Relaxed structures: I41md NbAs(101) on Fm-3m Li3Sb(110)

6 cells of NbAs(101) on 4 of Li3Sb(110), with [1-3-1] along [1-1-2]; the film is strained by −0.2% and −4.6% in the plane and +2.4% along its normal. The learned potential PET-MAD placed the film on the substrate, for up to three pairs of terminations. DFT then relaxed up to 6 Å on each side of the interface, with the rest of the substrate held and the rest of the film rigid, and the same atoms of each slab alone.

The interface (48 As, 120 Li, 48 Nb and 40 Sb atoms), relaxed in r2SCAN+rVV10:
256
Lattice="4.6144 6.5257 0 -13.8431 6.5257 0 0 0 50.4" pbc="T T F"
Li 0.006 1.407 7.489
Li -9.222 5.12 7.496
Li -4.608 5.12 7.496
Li 0.006 5.12 7.496
Sb -11.531 6.53 7.549
Sb -6.916 6.53 7.549
Sb -2.302 6.53 7.549
Sb 2.312 6.53 7.549
Li -9.223 7.933 7.489
Li -4.608 7.933 7.489
Li 0.006 7.933 7.489
Li -9.222 11.645 7.496
Li -6.914 3.261 7.819
Li -2.3 3.261 7.819
Li -11.529 9.786 7.819
Li -6.914 9.786 7.819
Sb -4.613 3.265 9.723
Sb 0.001 3.265 9.723
Sb -9.228 9.79 9.723
Sb -4.613 9.79 9.723
Li -2.306 1.572 9.85
Li -6.921 4.956 9.848
Li -2.307 4.956 9.848
Li 2.308 4.956 9.848
Li -9.232 6.526 9.831
Li -4.617 6.526 9.831
Li -0.003 6.526 9.831
Li 4.611 6.526 9.831
Li -11.535 8.098 9.85
Li -6.92 8.098 9.85
Li -2.306 8.098 9.85
Li -6.921 11.481 9.848
Li 0 1.631 12.115
Li -6.922 3.263 12.115
Li -2.307 3.263 12.115
Li 2.307 3.263 12.115
Li -9.229 4.894 12.115
Li -4.614 4.894 12.115
Li 0 4.894 12.115
Sb -11.536 6.526 12.115
Sb -6.921 6.526 12.115
Sb -2.307 6.526 12.115
Sb 2.307 6.526 12.115
Li -9.229 8.157 12.115
Li -4.614 8.157 12.115
Li 0 8.157 12.115
Li -6.922 9.789 12.115
Li -9.229 11.42 12.115
Li 0 0 14.422
Li -2.307 1.631 14.422
Sb -4.614 3.263 14.422
Sb 0 3.263 14.422
Li -6.922 4.894 14.422
Li -2.307 4.894 14.422
Li 2.307 4.894 14.422
Li -9.229 6.526 14.422
Li -4.614 6.526 14.422
Li 0 6.526 14.422
Li -11.536 8.157 14.422
Li -6.922 8.157 14.422
Li -2.307 8.157 14.422
Sb -9.229 9.789 14.422
Sb -4.614 9.789 14.422
Li -6.922 11.42 14.422
Li 0 1.631 16.729
Li -6.922 3.263 16.729
Li -2.307 3.263 16.729
Li 2.307 3.263 16.729
Li -9.229 4.894 16.729
Li -4.614 4.894 16.729
Li 0 4.894 16.729
Sb -11.536 6.526 16.729
Sb -6.921 6.526 16.729
Sb -2.307 6.526 16.729
Sb 2.307 6.526 16.729
Li -9.229 8.157 16.729
Li -4.614 8.157 16.729
Li 0 8.157 16.729
Li -6.922 9.789 16.729
Li -9.229 11.42 16.729
Li 0 0 19.036
Li -2.307 1.631 19.036
Sb -4.614 3.263 19.036
Sb 0 3.263 19.036
Li -6.922 4.894 19.036
Li -2.307 4.894 19.036
Li 2.307 4.894 19.036
Li -9.229 6.526 19.036
Li -4.614 6.526 19.036
Li 0 6.526 19.036
Li -11.536 8.157 19.036
Li -6.922 8.157 19.036
Li -2.307 8.157 19.036
Sb -9.229 9.789 19.036
Sb -4.614 9.789 19.036
Li -6.922 11.42 19.036
Li 0 1.631 21.343
Li -6.922 3.263 21.343
Li -2.307 3.263 21.343
Li 2.307 3.263 21.343
Li -9.229 4.894 21.343
Li -4.614 4.894 21.343
Li 0 4.894 21.343
Sb -11.536 6.526 21.343
Sb -6.921 6.526 21.343
Sb -2.307 6.526 21.343
Sb 2.307 6.526 21.343
Li -9.229 8.157 21.343
Li -4.614 8.157 21.343
Li 0 8.157 21.343
Li -6.922 9.789 21.343
Li -9.229 11.42 21.343
Li 0 0 23.651
Li -2.307 1.631 23.651
Sb -4.614 3.263 23.651
Sb 0 3.263 23.651
Li -6.922 4.894 23.651
Li -2.307 4.894 23.651
Li 2.307 4.894 23.651
Li -9.229 6.526 23.651
Li -4.614 6.526 23.651
Li 0 6.526 23.651
Li -11.536 8.157 23.651
Li -6.922 8.157 23.651
Li -2.307 8.157 23.651
Sb -9.229 9.789 23.651
Sb -4.614 9.789 23.651
Li -6.922 11.42 23.651
Li 0.004 1.514 25.827
Li -2.417 3.183 25.752
Li -7.071 3.333 25.751
Li -9.156 7.961 25.782
Li -9.32 11.517 25.832
Li -9.348 4.878 25.939
Sb -2.327 6.639 25.901
Sb 2.289 6.661 25.855
Li -4.746 8.163 25.916
Li 0.048 5.035 26.038
Sb -6.89 6.354 25.955
Sb -11.588 6.526 25.983
Li -0.041 8.162 26.045
Li -4.524 4.9 26.079
Li -11.559 9.701 26.064
Li -7.072 9.902 26.063
Sb -9.444 9.616 27.849
Li 3.343 5.713 28.122
Li -7.034 8.038 28.147
Li -1.335 2.241 28.235
Li -1.97 5.205 28.202
Li -7.929 5.314 28.245
Li -9.908 6.928 28.24
Sb -5.032 9.767 28.249
Li -3.824 7.127 28.266
Li -2.023 9.018 28.391
Sb -3.934 3.168 28.46
Li -12.392 7.668 28.615
Li -7.237 11.389 28.562
Li 0.527 6.877 28.787
Sb 1.201 3.884 28.896
Li -5.56 5.241 28.88
As -0.516 0.711 30.036
As -1.968 7.188 30.082
As -7.265 4.083 30.249
As -8.168 7.22 30.184
As -1.233 4.003 30.322
As -9.03 10.575 30.316
Nb -9.607 5.107 30.782
Nb -3.453 5.152 30.84
Nb -10.404 8.488 30.771
Nb -4.147 8.495 30.828
Nb -2.669 1.921 30.895
Nb 2.609 5.286 30.938
Nb -12.57 6.033 31.532
Nb -5.649 2.691 31.613
Nb 0.498 2.695 31.605
Nb -0.249 6.01 31.648
Nb -7.215 9.21 31.597
Nb -6.4 6.019 31.658
As -10.349 6.718 32.661
As -4.177 6.732 32.716
As -11.143 9.976 32.733
As -4.986 9.97 32.712
As -3.454 3.469 32.759
As 1.919 6.765 32.81
As 0.464 0.989 33.535
As -6.452 4.268 33.55
As -7.986 10.803 33.508
As -0.293 4.265 33.557
As -7.221 7.54 33.566
As -1.076 7.534 33.566
Nb -1.704 2.182 34.188
Nb -8.657 5.436 34.157
Nb -2.487 5.435 34.18
Nb 3.66 5.429 34.171
Nb -9.409 8.693 34.152
Nb -3.255 8.698 34.165
Nb -11.643 6.25 34.95
Nb -4.727 2.989 34.986
Nb 1.424 2.973 34.975
Nb 0.646 6.247 34.997
Nb -5.489 6.253 34.968
Nb -6.265 9.524 34.965
As -2.503 3.702 36.121
As -9.424 6.965 36.121
As -3.272 6.965 36.121
As 2.881 6.965 36.121
As -10.193 10.228 36.121
As -4.041 10.228 36.121
As -5.525 4.517 36.931
As 0.627 4.517 36.931
As -12.447 7.78 36.931
As -6.294 7.78 36.931
As -0.142 7.78 36.931
As -7.063 11.043 36.931
Nb -0.797 2.419 37.554
Nb -7.718 5.682 37.554
Nb -1.566 5.682 37.554
Nb -8.487 8.945 37.554
Nb -2.335 8.945 37.554
Nb -9.256 12.208 37.554
Nb -3.787 3.238 38.365
Nb -10.709 6.501 38.365
Nb -4.556 6.501 38.365
Nb 1.596 6.501 38.365
Nb -11.478 9.764 38.365
Nb -5.325 9.764 38.365
As -0.781 0.713 39.487
As -7.702 3.976 39.487
As -1.55 3.976 39.487
As -8.471 7.239 39.487
As -2.319 7.239 39.487
As -9.24 10.502 39.487
As -4.561 4.756 40.372
As 1.592 4.756 40.372
As -11.482 8.019 40.372
As -5.33 8.019 40.372
As 0.823 8.019 40.372
As -6.099 11.282 40.372
Nb 0.119 2.687 40.968
Nb -6.803 5.949 40.968
Nb -0.651 5.949 40.968
Nb -7.572 9.212 40.968
Nb -1.42 9.212 40.968
Nb -8.341 12.475 40.968
Nb -2.706 3.485 41.664
Nb -9.627 6.748 41.664
Nb -3.475 6.748 41.664
Nb 2.677 6.748 41.664
Nb -10.397 10.011 41.664
Nb -4.244 10.011 41.664
As -0.029 1.115 43.013
As -6.95 4.378 43.013
As -0.798 4.378 43.013
As -7.719 7.641 43.013
As -1.567 7.641 43.013
As -8.488 10.904 43.013

The strained slab of I41md NbAs(101) alone (48 As and 48 Nb atoms), relaxed in r2SCAN+rVV10:
96
Lattice="4.6144 6.5257 0 -13.8431 6.5257 0 0 0 25.92" pbc="T T F"
As -0.427 0.787 6.567
As -7.348 4.05 6.567
As -1.196 4.05 6.567
As -8.118 7.313 6.567
As -1.965 7.313 6.567
As -8.886 10.575 6.567
Nb -2.613 1.978 7.209
Nb -9.535 5.241 7.209
Nb -3.383 5.241 7.209
Nb 2.77 5.241 7.209
Nb -10.304 8.504 7.209
Nb -4.152 8.504 7.209
Nb -5.618 2.749 7.961
Nb 0.534 2.749 7.961
Nb -12.54 6.012 7.961
Nb -6.387 6.012 7.961
Nb -0.235 6.012 7.961
Nb -7.156 9.275 7.961
As -3.397 3.495 9.087
As -10.319 6.758 9.087
As -4.167 6.758 9.087
As 1.986 6.758 9.087
As -11.088 10.021 9.087
As -4.936 10.021 9.087
As 0.526 1.041 9.915
As -6.395 4.303 9.915
As -0.243 4.303 9.915
As -7.165 7.566 9.915
As -1.012 7.566 9.915
As -7.934 10.829 9.915
Nb -1.668 2.204 10.514
Nb -8.589 5.467 10.514
Nb -2.437 5.467 10.514
Nb 3.716 5.467 10.514
Nb -9.359 8.729 10.514
Nb -3.206 8.729 10.514
Nb -4.666 3.02 11.33
Nb 1.487 3.02 11.33
Nb -11.587 6.283 11.33
Nb -5.435 6.283 11.33
Nb 0.717 6.283 11.33
Nb -6.204 9.546 11.33
As -2.44 3.735 12.477
As -9.361 6.998 12.477
As -3.209 6.998 12.477
As 2.944 6.998 12.477
As -10.13 10.261 12.477
As -3.978 10.261 12.477
As -5.462 4.55 13.287
As 0.69 4.55 13.287
As -12.384 7.813 13.287
As -6.231 7.813 13.287
As -0.079 7.813 13.287
As -7 11.076 13.287
Nb -0.734 2.452 13.91
Nb -7.655 5.715 13.91
Nb -1.503 5.715 13.91
Nb -8.424 8.978 13.91
Nb -2.272 8.978 13.91
Nb -9.193 12.241 13.91
Nb -3.724 3.272 14.722
Nb -10.646 6.534 14.722
Nb -4.493 6.534 14.722
Nb 1.659 6.534 14.722
Nb -11.415 9.797 14.722
Nb -5.262 9.797 14.722
As -0.718 0.746 15.843
As -7.639 4.009 15.843
As -1.487 4.009 15.843
As -8.408 7.272 15.843
As -2.256 7.272 15.843
As -9.177 10.535 15.843
As -4.498 4.79 16.728
As 1.654 4.79 16.728
As -11.42 8.052 16.728
As -5.267 8.052 16.728
As 0.886 8.052 16.728
As -6.036 11.315 16.728
Nb 0.181 2.72 17.324
Nb -6.74 5.983 17.324
Nb -0.588 5.983 17.324
Nb -7.509 9.245 17.324
Nb -1.357 9.245 17.324
Nb -8.278 12.508 17.324
Nb -2.643 3.518 18.02
Nb -9.565 6.781 18.02
Nb -3.412 6.781 18.02
Nb 2.74 6.781 18.02
Nb -10.334 10.044 18.02
Nb -4.181 10.044 18.02
As 0.034 1.148 19.369
As -6.887 4.411 19.369
As -0.735 4.411 19.369
As -7.656 7.674 19.369
As -1.504 7.674 19.369
As -8.425 10.937 19.369

The interface (48 As, 120 Li, 48 Nb and 40 Sb atoms), relaxed in r2SCAN+rVV10:
256
Lattice="4.6144 6.5257 0 -13.8431 6.5257 0 0 0 48" pbc="T T F"
Li 0.006 1.407 6.573
Li -9.222 5.12 6.58
Li -4.608 5.12 6.58
Li 0.006 5.12 6.58
Sb -11.531 6.53 6.634
Sb -6.916 6.53 6.634
Sb -2.302 6.53 6.634
Sb 2.312 6.53 6.634
Li -9.223 7.933 6.573
Li -4.608 7.933 6.573
Li 0.006 7.933 6.573
Li -9.222 11.645 6.58
Li -6.914 3.261 6.903
Li -2.3 3.261 6.903
Li -11.529 9.786 6.903
Li -6.914 9.786 6.903
Sb -4.613 3.265 8.807
Sb 0.001 3.265 8.807
Sb -9.228 9.79 8.807
Sb -4.613 9.79 8.807
Li -2.306 1.572 8.934
Li -6.921 4.956 8.932
Li -2.307 4.956 8.932
Li 2.308 4.956 8.932
Li -9.232 6.526 8.915
Li -4.617 6.526 8.915
Li -0.003 6.526 8.915
Li 4.611 6.526 8.915
Li -11.535 8.098 8.934
Li -6.92 8.098 8.934
Li -2.306 8.098 8.934
Li -6.921 11.481 8.932
Li 0 1.631 11.199
Li -6.922 3.263 11.199
Li -2.307 3.263 11.199
Li 2.307 3.263 11.199
Li -9.229 4.894 11.199
Li -4.614 4.894 11.199
Li 0 4.894 11.199
Sb -11.536 6.526 11.199
Sb -6.921 6.526 11.199
Sb -2.307 6.526 11.199
Sb 2.307 6.526 11.199
Li -9.229 8.157 11.199
Li -4.614 8.157 11.199
Li 0 8.157 11.199
Li -6.922 9.789 11.199
Li -9.229 11.42 11.199
Li 0 0 13.506
Li -2.307 1.631 13.506
Sb -4.614 3.263 13.506
Sb 0 3.263 13.506
Li -6.922 4.894 13.506
Li -2.307 4.894 13.506
Li 2.307 4.894 13.506
Li -9.229 6.526 13.506
Li -4.614 6.526 13.506
Li 0 6.526 13.506
Li -11.536 8.157 13.506
Li -6.922 8.157 13.506
Li -2.307 8.157 13.506
Sb -9.229 9.789 13.506
Sb -4.614 9.789 13.506
Li -6.922 11.42 13.506
Li 0 1.631 15.813
Li -6.922 3.263 15.813
Li -2.307 3.263 15.813
Li 2.307 3.263 15.813
Li -9.229 4.894 15.813
Li -4.614 4.894 15.813
Li 0 4.894 15.813
Sb -11.536 6.526 15.813
Sb -6.921 6.526 15.813
Sb -2.307 6.526 15.813
Sb 2.307 6.526 15.813
Li -9.229 8.157 15.813
Li -4.614 8.157 15.813
Li 0 8.157 15.813
Li -6.922 9.789 15.813
Li -9.229 11.42 15.813
Li 0 0 18.121
Li -2.307 1.631 18.121
Sb -4.614 3.263 18.121
Sb 0 3.263 18.121
Li -6.922 4.894 18.121
Li -2.307 4.894 18.121
Li 2.307 4.894 18.121
Li -9.229 6.526 18.121
Li -4.614 6.526 18.121
Li 0 6.526 18.121
Li -11.536 8.157 18.121
Li -6.922 8.157 18.121
Li -2.307 8.157 18.121
Sb -9.229 9.789 18.121
Sb -4.614 9.789 18.121
Li -6.922 11.42 18.121
Li 0 1.631 20.428
Li -6.922 3.263 20.428
Li -2.307 3.263 20.428
Li 2.307 3.263 20.428
Li -9.229 4.894 20.428
Li -4.614 4.894 20.428
Li 0 4.894 20.428
Sb -11.536 6.526 20.428
Sb -6.921 6.526 20.428
Sb -2.307 6.526 20.428
Sb 2.307 6.526 20.428
Li -9.229 8.157 20.428
Li -4.614 8.157 20.428
Li 0 8.157 20.428
Li -6.922 9.789 20.428
Li -9.229 11.42 20.428
Li 0 0 22.735
Li -2.307 1.631 22.735
Sb -4.614 3.263 22.735
Sb 0 3.263 22.735
Li -6.922 4.894 22.735
Li -2.307 4.894 22.735
Li 2.307 4.894 22.735
Li -9.229 6.526 22.735
Li -4.614 6.526 22.735
Li 0 6.526 22.735
Li -11.536 8.157 22.735
Li -6.922 8.157 22.735
Li -2.307 8.157 22.735
Sb -9.229 9.789 22.735
Sb -4.614 9.789 22.735
Li -6.922 11.42 22.735
Li -9.203 7.962 24.852
Li -0.089 1.5 24.954
Li -2.246 3.171 24.975
Li -7.042 3.361 25.04
Li -9.226 5.003 25.032
Li -0.03 5.024 24.975
Sb -6.904 6.532 24.981
Sb -2.291 6.525 24.969
Sb 2.206 6.584 25.001
Li -4.58 7.997 24.994
Li -0.052 8.125 25.012
Li -7.002 9.79 25.005
Li -9.313 11.63 25.004
Li -4.616 4.99 25.055
Sb -11.571 6.5 25.057
Li -11.528 9.629 25.084
Sb -9.283 9.723 26.82
Sb -0.011 3.262 27.029
Sb -4.618 9.697 27.069
Li -2.285 4.827 27.214
Li -9.901 6.972 27.301
Li -2.348 8.195 27.294
Sb -4.707 3.368 27.372
Li -7.212 5.054 27.388
Li 2.507 5.149 27.41
Li -2.262 1.556 27.525
Li -13.026 7.099 27.501
Li -6.995 8.056 27.542
Li -0.109 6.687 27.68
Li -6.945 11.088 27.688
Li -4.515 6.314 27.825
Li -11.463 9.181 28.347
As -2.267 6.463 29.195
As -1.401 3.325 29.314
As 3.83 6.492 29.294
As -8.385 6.556 29.263
As -3.19 9.804 29.33
As -9.126 9.786 29.404
As -11.388 7.314 29.949
As 0.96 7.321 29.998
As -5.288 7.37 30.037
As -4.499 4.054 30.052
As 1.686 4.154 30.147
As -6.03 10.627 30.157
Nb -1.34 8.477 30.573
Nb 0.262 1.974 30.721
Nb -6.714 5.245 30.704
Nb -0.51 5.288 30.738
Nb -8.221 11.781 30.737
Nb -7.43 8.503 30.789
Nb -3.535 6.074 31.443
Nb -2.753 2.781 31.462
Nb -9.669 6.086 31.497
Nb -10.472 9.312 31.51
Nb -4.315 9.308 31.537
Nb 2.652 6.09 31.558
As -6.699 3.487 32.631
As -1.342 6.812 32.642
As -0.556 3.516 32.662
As -13.614 6.793 32.681
As -7.473 6.752 32.679
As -8.264 10.054 32.686
As -3.553 4.334 33.437
As 2.578 4.337 33.486
As -10.488 7.591 33.474
As -4.345 7.573 33.477
As 1.815 7.607 33.478
As -5.109 10.865 33.478
Nb 1.17 2.232 34.082
Nb -5.753 5.47 34.076
Nb 0.379 5.501 34.071
Nb -6.531 8.753 34.082
Nb -0.365 8.764 34.075
Nb -7.296 12.021 34.096
Nb -1.836 3.048 34.893
Nb -8.757 6.311 34.893
Nb -2.605 6.311 34.893
Nb 3.548 6.311 34.893
Nb -9.526 9.574 34.893
Nb -3.374 9.574 34.893
As -5.772 3.759 36.044
As 0.381 3.759 36.044
As -12.693 7.022 36.044
As -6.541 7.022 36.044
As -0.388 7.022 36.044
As -7.31 10.285 36.044
As -1.791 1.324 36.862
As -8.712 4.587 36.862
As -2.56 4.587 36.862
As -9.481 7.849 36.862
As -3.329 7.849 36.862
As -10.25 11.112 36.862
Nb -4.003 2.487 37.389
Nb -10.925 5.75 37.389
Nb -4.772 5.75 37.389
Nb 1.38 5.75 37.389
Nb -11.694 9.013 37.389
Nb -5.541 9.013 37.389
Nb -0.869 3.304 38.334
Nb -7.791 6.567 38.334
Nb -1.638 6.567 38.334
Nb 4.514 6.567 38.334
Nb -8.56 9.83 38.334
Nb -2.407 9.83 38.334
As -4.73 4.038 39.277
As 1.422 4.038 39.277
As -11.652 7.301 39.277
As -5.5 7.301 39.277
As 0.653 7.301 39.277
As -6.269 10.564 39.277
As -0.873 1.57 40.422
As -7.794 4.833 40.422
As -1.642 4.833 40.422
As -8.563 8.096 40.422
As -2.411 8.096 40.422
As -9.333 11.359 40.422
Nb -3.204 2.686 40.813
Nb -10.125 5.949 40.813
Nb -3.973 5.949 40.813
Nb 2.18 5.949 40.813
Nb -10.894 9.212 40.813
Nb -4.742 9.212 40.813
Nb -5.735 3.637 41.496
Nb 0.417 3.637 41.496
Nb -12.656 6.9 41.496
Nb -6.504 6.9 41.496
Nb -0.352 6.9 41.496
Nb -7.273 10.163 41.496

The strained slab of I41md NbAs(101) alone (48 As and 48 Nb atoms), relaxed in r2SCAN+rVV10:
96
Lattice="4.6144 6.5257 0 -13.8431 6.5257 0 0 0 25.6" pbc="T T F"
As -1.679 3.26 6.694
As -8.603 6.527 6.694
As -2.448 6.526 6.694
As 3.703 6.524 6.694
As -9.371 9.789 6.694
As -3.219 9.79 6.694
As -4.524 4.085 7.474
As 1.629 4.085 7.474
As -11.445 7.348 7.473
As -5.293 7.348 7.473
As 0.86 7.348 7.474
As -6.061 10.611 7.473
Nb 0.173 1.972 8.106
Nb -6.749 5.235 8.106
Nb -0.596 5.234 8.106
Nb -7.518 8.498 8.106
Nb -1.366 8.498 8.106
Nb -8.287 11.761 8.106
Nb -2.804 2.794 8.935
Nb -9.725 6.057 8.936
Nb -3.573 6.057 8.935
Nb 2.579 6.057 8.936
Nb -10.494 9.32 8.936
Nb -4.342 9.32 8.936
As -6.734 3.513 10.072
As -0.582 3.513 10.072
As -13.656 6.776 10.072
As -7.503 6.776 10.072
As -1.351 6.775 10.072
As -8.272 10.038 10.072
As -3.598 4.328 10.912
As 2.554 4.328 10.912
As -10.52 7.59 10.912
As -4.367 7.591 10.912
As 1.785 7.591 10.912
As -5.136 10.853 10.912
Nb 1.132 2.229 11.521
Nb -5.789 5.492 11.521
Nb 0.363 5.492 11.521
Nb -6.558 8.755 11.521
Nb -0.406 8.755 11.521
Nb -7.327 12.017 11.521
Nb -1.865 3.049 12.33
Nb -8.787 6.311 12.33
Nb -2.634 6.311 12.33
Nb 3.518 6.311 12.33
Nb -9.556 9.574 12.33
Nb -3.403 9.574 12.33
As -5.801 3.759 13.482
As 0.351 3.759 13.482
As -12.723 7.022 13.482
As -6.57 7.022 13.482
As -0.418 7.022 13.482
As -7.339 10.285 13.482
As -1.82 1.324 14.299
As -8.742 4.587 14.299
As -2.589 4.587 14.299
As -9.511 7.85 14.299
As -3.358 7.85 14.299
As -10.28 11.112 14.299
Nb -4.033 2.488 14.826
Nb -10.954 5.75 14.826
Nb -4.802 5.75 14.826
Nb 1.351 5.75 14.826
Nb -11.723 9.013 14.826
Nb -5.571 9.013 14.826
Nb -0.899 3.305 15.771
Nb -7.82 6.567 15.771
Nb -1.668 6.567 15.771
Nb 4.485 6.567 15.771
Nb -8.589 9.83 15.771
Nb -2.437 9.83 15.771
As -4.76 4.039 16.714
As 1.393 4.039 16.714
As -11.681 7.302 16.714
As -5.529 7.302 16.714
As 0.623 7.302 16.714
As -6.298 10.564 16.714
As -0.902 1.57 17.859
As -7.824 4.833 17.859
As -1.671 4.833 17.859
As -8.593 8.096 17.859
As -2.44 8.096 17.859
As -9.362 11.359 17.859
Nb -3.233 2.687 18.25
Nb -10.155 5.949 18.25
Nb -4.002 5.949 18.25
Nb 2.15 5.949 18.25
Nb -10.924 9.212 18.25
Nb -4.771 9.212 18.25
Nb -5.764 3.638 18.933
Nb 0.388 3.638 18.933
Nb -12.686 6.9 18.933
Nb -6.534 6.9 18.933
Nb -0.381 6.9 18.933
Nb -7.303 10.163 18.933
